Relaxed structures from a DFT study of Cl substituting for Al at the Σ5 (310)[001] symmetric tilt grain boundary in CsCl-type IrAl

They can include metastable forms and reference structures, such as a clean host or a free molecule. Learned potentials proposed many of the starting structures, and made any amorphous part.

A slab (Al77ClIr78), relaxed in r2SCAN with the first 24 atoms held:
156
Lattice="8.9808 0 0 0 9.4666 0 0 0 38.58" pbc="T T F"
Al 1.499 7.913 16.852
Al 4.492 7.913 16.852
Al 7.486 7.913 16.852
Al 1.499 1.309 17.515
Al 4.492 1.309 17.515
Al 7.486 1.309 17.515
Ir 0.002 5.98 17.542
Ir 2.995 5.98 17.542
Ir 5.989 5.98 17.542
Al 1.499 4.112 18.808
Al 4.492 4.112 18.808
Al 7.486 4.112 18.808
Ir 0.002 9.014 18.815
Ir 2.995 9.014 18.815
Ir 5.989 9.014 18.815
Al 1.499 1.297 20.113
Al 4.492 1.297 20.113
Al 7.486 1.297 20.113
Ir 0.002 5.979 20.097
Ir 2.995 5.979 20.097
Ir 5.989 5.979 20.097
Al 1.499 7.908 20.777
Al 4.492 7.908 20.777
Al 7.486 7.908 20.777
Al 1.501 5.065 6.49
Al 4.495 5.065 6.49
Al 7.488 5.065 6.49
Ir 0.006 3.241 7.345
Ir 2.999 3.241 7.345
Ir 5.993 3.241 7.345
Al 1.501 1.297 8.037
Al 4.494 1.297 8.037
Al 7.488 1.297 8.037
Ir 0.004 6.147 8.191
Ir 2.997 6.147 8.191
Ir 5.991 6.147 8.191
Al 1.5 4.261 9.109
Al 4.494 4.261 9.109
Al 7.488 4.261 9.109
Ir 0.002 8.995 9.114
Ir 2.995 8.995 9.114
Ir 5.989 8.995 9.115
Al 1.5 7.113 9.977
Al 4.493 7.113 9.977
Al 7.487 7.113 9.977
Ir 0.004 2.336 10.098
Ir 2.997 2.336 10.098
Ir 5.991 2.336 10.098
Al 1.5 0.414 10.931
Al 4.493 0.414 10.931
Al 7.487 0.414 10.931
Ir 0.003 5.187 11.027
Ir 2.997 5.187 11.027
Ir 5.99 5.187 11.027
Al 1.5 3.263 11.929
Al 4.493 3.264 11.929
Al 7.487 3.264 11.929
Ir 0.003 7.99 11.964
Ir 2.996 7.99 11.964
Ir 5.99 7.99 11.965
Ir 0.002 1.346 12.907
Ir 2.996 1.346 12.907
Ir 5.99 1.346 12.908
Al 1.499 6.108 12.904
Al 4.493 6.108 12.904
Al 7.487 6.108 12.904
Ir 0.003 4.191 13.834
Ir 2.996 4.191 13.834
Ir 5.99 4.191 13.834
Al 1.499 8.906 13.83
Al 4.493 8.906 13.83
Al 7.487 8.906 13.83
Al 1.499 2.299 14.8
Al 4.493 2.299 14.801
Al 7.487 2.299 14.801
Ir 0.002 7.036 14.795
Ir 2.996 7.036 14.795
Ir 5.989 7.035 14.795
Ir 0.002 0.339 15.743
Ir 2.996 0.339 15.743
Ir 5.989 0.338 15.744
Al 1.499 5.124 15.733
Al 4.492 5.124 15.734
Al 7.486 5.124 15.734
Ir 0.002 3.208 16.716
Ir 2.996 3.208 16.715
Ir 5.99 3.208 16.715
Ir 0.002 3.203 20.905
Ir 2.995 3.204 20.905
Ir 5.989 3.203 20.903
Ir 0.002 0.332 21.891
Ir 2.996 0.332 21.891
Ir 5.989 0.331 21.891
Al 1.499 5.121 21.896
Al 4.492 5.121 21.895
Al 7.486 5.121 21.895
Al 1.499 2.295 22.81
Al 4.493 2.296 22.81
Al 7.486 2.296 22.81
Ir 0.002 7.031 22.855
Ir 2.996 7.031 22.855
Ir 5.989 7.03 22.852
Ir 0.001 4.183 23.788
Ir 2.997 4.183 23.788
Ir 5.989 4.183 23.788
Al 1.499 8.89 23.81
Al 4.491 8.89 23.807
Al 7.488 8.891 23.807
Ir 0.002 1.346 24.708
Ir 2.997 1.346 24.708
Ir 5.99 1.345 24.709
Al 1.499 6.1 24.733
Al 4.494 6.1 24.73
Al 7.486 6.1 24.731
Al 1.499 3.26 25.676
Al 4.495 3.259 25.684
Al 7.484 3.26 25.684
Ir 0.002 7.984 25.712
Ir 2.997 7.985 25.711
Ir 5.99 7.983 25.703
Al 7.488 0.421 26.65
Ir 3.001 5.152 26.597
Ir 5.99 5.153 26.605
Ir 8.979 5.152 26.597
Al 1.5 0.421 26.654
Al 4.493 0.42 26.65
Ir 0.006 2.332 27.523
Ir 2.993 2.332 27.523
Ir 5.99 2.332 27.543
Al 1.499 7.039 27.659
Al 4.495 7.042 27.662
Al 7.485 7.042 27.662
Al 1.5 4.291 28.533
Ir 3.002 8.981 28.507
Ir 5.99 8.969 28.501
Ir 8.979 8.981 28.507
Al 4.508 4.27 28.583
Al 7.472 4.271 28.583
Al 4.48 1.412 29.474
Al 7.502 1.412 29.474
Al 1.5 1.457 29.528
Ir 3.01 6.137 29.463
Ir 8.968 6.138 29.464
Ir 5.989 6.171 29.485
Ir 0.005 3.337 30.3
Ir 2.995 3.336 30.301
Ir 5.99 3.31 30.378
Al 1.499 7.866 30.458
Al 4.46 7.946 30.547
Al 7.523 7.946 30.547
Ir 0.081 0.364 31.265
Ir 2.925 0.362 31.263
Ir 5.993 0.407 31.251
Al 4.449 2.233 32.01
Al 7.533 2.234 32.009
Cl 1.502 0.479 33.24

A slab (Al77ClIr78), relaxed in r2SCAN with the first 24 atoms held:
156
Lattice="8.9808 0 0 0 9.4666 0 0 0 38.58" pbc="T T F"
Al 1.499 7.913 16.852
Al 4.492 7.913 16.852
Al 7.486 7.913 16.852
Al 1.499 1.309 17.515
Al 4.492 1.309 17.515
Al 7.486 1.309 17.515
Ir 0.002 5.98 17.542
Ir 2.995 5.98 17.542
Ir 5.989 5.98 17.542
Al 1.499 4.112 18.808
Al 4.492 4.112 18.808
Al 7.486 4.112 18.808
Ir 0.002 9.014 18.815
Ir 2.995 9.014 18.815
Ir 5.989 9.014 18.815
Al 1.499 1.297 20.113
Al 4.492 1.297 20.113
Al 7.486 1.297 20.113
Ir 0.002 5.979 20.097
Ir 2.995 5.979 20.097
Ir 5.989 5.979 20.097
Al 1.499 7.908 20.777
Al 4.492 7.908 20.777
Al 7.486 7.908 20.777
Cl 4.109 5.599 4.401
Al 4.453 5.073 6.421
Al 7.544 5.042 6.538
Ir 5.994 3.253 7.347
Ir 0.057 3.221 7.406
Ir 2.939 3.217 7.404
Al 4.473 1.322 8.041
Al 7.507 1.323 8.04
Al 1.497 1.238 8.06
Ir 5.991 6.148 8.168
Ir 0.007 6.156 8.255
Ir 2.997 6.17 8.258
Al 1.5 4.314 9.075
Al 4.495 4.273 9.082
Al 7.488 4.261 9.113
Ir 3.006 8.976 9.116
Ir 5.991 8.993 9.105
Ir 8.968 8.981 9.116
Al 1.494 7.123 10.021
Al 4.505 7.097 9.974
Al 7.48 7.095 9.972
Ir 0.007 2.33 10.114
Ir 2.997 2.334 10.106
Ir 5.988 2.336 10.097
Al 1.5 0.408 10.928
Al 4.496 0.413 10.926
Al 7.483 0.415 10.929
Ir 0.004 5.174 11.044
Ir 2.998 5.172 11.039
Ir 5.988 5.179 11.032
Al 1.5 3.261 11.93
Al 4.493 3.259 11.929
Al 7.486 3.258 11.931
Ir 3.001 7.988 11.968
Ir 5.991 7.989 11.961
Ir 8.978 7.99 11.969
Ir 0.002 1.344 12.908
Ir 2.997 1.346 12.903
Ir 5.989 1.345 12.908
Al 1.5 6.108 12.906
Al 4.495 6.107 12.904
Al 7.484 6.106 12.904
Ir 0.002 4.191 13.835
Ir 2.997 4.192 13.832
Ir 5.99 4.187 13.838
Al 1.499 8.905 13.829
Al 4.495 8.905 13.831
Al 7.485 8.906 13.832
Al 1.499 2.298 14.799
Al 4.492 2.297 14.8
Al 7.487 2.297 14.802
Ir 0.001 7.035 14.795
Ir 2.997 7.035 14.795
Ir 5.989 7.034 14.794
Ir 0.002 0.339 15.743
Ir 2.996 0.34 15.74
Ir 5.989 0.338 15.744
Al 1.499 5.125 15.734
Al 4.492 5.124 15.735
Al 7.486 5.124 15.735
Ir 0.002 3.209 16.712
Ir 2.996 3.209 16.709
Ir 5.989 3.207 16.716
Ir 0.002 3.203 20.903
Ir 2.996 3.203 20.903
Ir 5.989 3.203 20.904
Ir 0.002 0.331 21.889
Ir 2.995 0.332 21.89
Ir 5.989 0.332 21.889
Al 1.499 5.121 21.896
Al 4.492 5.121 21.896
Al 7.486 5.121 21.896
Al 1.499 2.297 22.81
Al 4.492 2.297 22.81
Al 7.486 2.297 22.81
Ir 0.002 7.03 22.853
Ir 2.996 7.031 22.853
Ir 5.989 7.03 22.853
Ir 0.002 4.184 23.789
Ir 2.996 4.184 23.789
Ir 5.989 4.184 23.788
Al 1.499 8.891 23.808
Al 4.492 8.891 23.808
Al 7.486 8.891 23.808
Ir 0.002 1.347 24.708
Ir 2.996 1.347 24.708
Ir 5.989 1.347 24.708
Al 1.499 6.099 24.734
Al 4.493 6.099 24.734
Al 7.486 6.099 24.734
Al 1.499 3.262 25.683
Al 4.493 3.262 25.683
Al 7.486 3.262 25.682
Ir 0.002 7.983 25.702
Ir 2.996 7.983 25.702
Ir 5.989 7.983 25.702
Ir 0.002 5.152 26.605
Ir 2.996 5.152 26.605
Ir 5.99 5.152 26.605
Al 1.499 0.423 26.65
Al 4.493 0.423 26.65
Al 7.487 0.423 26.65
Ir 0.003 2.341 27.536
Ir 2.996 2.341 27.536
Ir 5.99 2.341 27.536
Al 1.499 7.04 27.66
Al 4.493 7.04 27.66
Al 7.487 7.04 27.66
Ir 0.003 8.967 28.494
Ir 2.996 8.967 28.494
Ir 5.99 8.967 28.494
Al 1.499 4.287 28.591
Al 4.493 4.287 28.591
Al 7.487 4.287 28.591
Al 1.5 1.417 29.47
Al 4.493 1.417 29.47
Al 7.487 1.417 29.47
Ir 0.002 6.164 29.474
Ir 2.995 6.164 29.474
Ir 5.989 6.164 29.474
Ir 0.003 3.306 30.367
Ir 2.997 3.306 30.367
Ir 5.99 3.307 30.367
Al 1.5 7.923 30.558
Al 4.493 7.923 30.558
Al 7.487 7.923 30.558
Ir 0.004 0.409 31.243
Ir 2.997 0.409 31.243
Ir 5.991 0.409 31.243
Al 1.5 2.237 32.082
Al 4.494 2.237 32.082
Al 7.487 2.238 32.082

A slab (Al77ClIr78), relaxed in r2SCAN with the first 24 atoms held:
156
Lattice="8.9808 0 0 0 9.4666 0 0 0 38.58" pbc="T T F"
Al 1.499 7.913 16.852
Al 4.492 7.913 16.852
Al 7.486 7.913 16.852
Al 1.499 1.309 17.515
Al 4.492 1.309 17.515
Al 7.486 1.309 17.515
Ir 0.002 5.98 17.542
Ir 2.995 5.98 17.542
Ir 5.989 5.98 17.542
Al 1.499 4.112 18.808
Al 4.492 4.112 18.808
Al 7.486 4.112 18.808
Ir 0.002 9.014 18.815
Ir 2.995 9.014 18.815
Ir 5.989 9.014 18.815
Al 1.499 1.297 20.113
Al 4.492 1.297 20.113
Al 7.486 1.297 20.113
Ir 0.002 5.979 20.097
Ir 2.995 5.979 20.097
Ir 5.989 5.979 20.097
Al 1.499 7.908 20.777
Al 4.492 7.908 20.777
Al 7.486 7.908 20.777
Cl 1.501 5.716 4.267
Al 1.501 5.112 6.318
Al 4.507 5.065 6.496
Al 7.475 5.065 6.496
Ir 0.011 3.263 7.347
Ir 2.993 3.263 7.347
Ir 5.992 3.24 7.36
Al 1.501 1.312 8.044
Al 4.48 1.308 8.04
Al 7.501 1.307 8.04
Ir 0.011 6.144 8.178
Ir 2.991 6.144 8.178
Ir 5.991 6.151 8.198
Al 1.5 4.278 9.087
Al 4.485 4.267 9.113
Al 7.497 4.267 9.113
Ir 0.005 8.991 9.113
Ir 2.992 8.992 9.113
Ir 5.989 9 9.111
Al 1.5 7.106 9.972
Al 4.487 7.112 9.971
Al 7.494 7.112 9.971
Ir 0.007 2.336 10.105
Ir 2.994 2.336 10.105
Ir 5.991 2.338 10.101
Al 1.5 0.413 10.932
Al 4.493 0.416 10.928
Al 7.488 0.416 10.928
Ir 0.006 5.184 11.035
Ir 2.994 5.184 11.035
Ir 5.99 5.189 11.027
Al 1.5 3.264 11.933
Al 4.494 3.265 11.931
Al 7.486 3.265 11.931
Ir 0.003 7.991 11.964
Ir 2.996 7.991 11.964
Ir 5.99 7.992 11.96
Ir 0.002 1.346 12.911
Ir 2.996 1.346 12.91
Ir 5.99 1.347 12.908
Al 1.499 6.109 12.906
Al 4.493 6.109 12.902
Al 7.486 6.109 12.902
Ir 0.002 4.191 13.838
Ir 2.997 4.191 13.838
Ir 5.99 4.192 13.835
Al 1.499 8.907 13.83
Al 4.494 8.906 13.828
Al 7.486 8.906 13.828
Al 1.499 2.299 14.802
Al 4.493 2.299 14.801
Al 7.486 2.299 14.801
Ir 0.002 7.037 14.795
Ir 2.996 7.036 14.795
Ir 5.989 7.036 14.793
Ir 0.002 0.338 15.745
Ir 2.996 0.338 15.744
Ir 5.989 0.338 15.744
Al 1.499 5.124 15.734
Al 4.493 5.125 15.734
Al 7.486 5.125 15.734
Ir 0.002 3.208 16.717
Ir 2.996 3.208 16.717
Ir 5.99 3.208 16.716
Ir 0.002 3.203 20.905
Ir 2.995 3.204 20.905
Ir 5.989 3.203 20.904
Ir 0.002 0.331 21.891
Ir 2.996 0.331 21.891
Ir 5.989 0.33 21.89
Al 1.499 5.121 21.896
Al 4.493 5.12 21.896
Al 7.486 5.12 21.896
Al 1.499 2.295 22.81
Al 4.493 2.295 22.81
Al 7.485 2.295 22.81
Ir 0.002 7.029 22.854
Ir 2.996 7.029 22.854
Ir 5.989 7.029 22.853
Ir 0.001 4.182 23.789
Ir 2.997 4.181 23.789
Ir 5.989 4.181 23.791
Al 1.499 8.888 23.809
Al 4.493 8.888 23.808
Al 7.486 8.888 23.808
Ir 0.001 1.345 24.706
Ir 2.997 1.345 24.706
Ir 5.989 1.343 24.707
Al 1.499 6.098 24.734
Al 4.495 6.098 24.735
Al 7.484 6.098 24.735
Al 1.499 3.259 25.68
Al 4.495 3.259 25.686
Al 7.484 3.259 25.686
Ir 0.002 7.979 25.703
Ir 2.997 7.979 25.703
Ir 5.989 7.98 25.705
Al 1.5 0.419 26.648
Ir 0 5.15 26.602
Ir 2.999 5.15 26.602
Ir 5.99 5.15 26.611
Al 4.494 0.418 26.651
Al 7.486 0.418 26.651
Ir 0.006 2.328 27.521
Ir 2.993 2.328 27.522
Ir 5.99 2.336 27.539
Al 1.499 7.033 27.663
Al 4.495 7.038 27.669
Al 7.484 7.038 27.668
Ir 0.007 8.963 28.483
Ir 2.992 8.962 28.483
Ir 5.99 8.966 28.5
Al 1.5 4.284 28.56
Al 4.494 4.268 28.595
Al 7.486 4.269 28.594
Al 4.487 1.418 29.473
Al 7.495 1.417 29.473
Al 1.5 1.467 29.517
Ir 3.002 6.144 29.477
Ir 8.975 6.145 29.478
Ir 5.989 6.161 29.491
Ir 0 3.319 30.318
Ir 3 3.32 30.32
Ir 5.992 3.319 30.38
Al 1.499 7.891 30.523
Al 4.467 7.954 30.549
Al 7.515 7.954 30.55
Ir 0.052 0.396 31.204
Ir 2.953 0.394 31.202
Ir 5.992 0.413 31.243
Al 4.446 2.22 32.041
Al 7.536 2.219 32.042
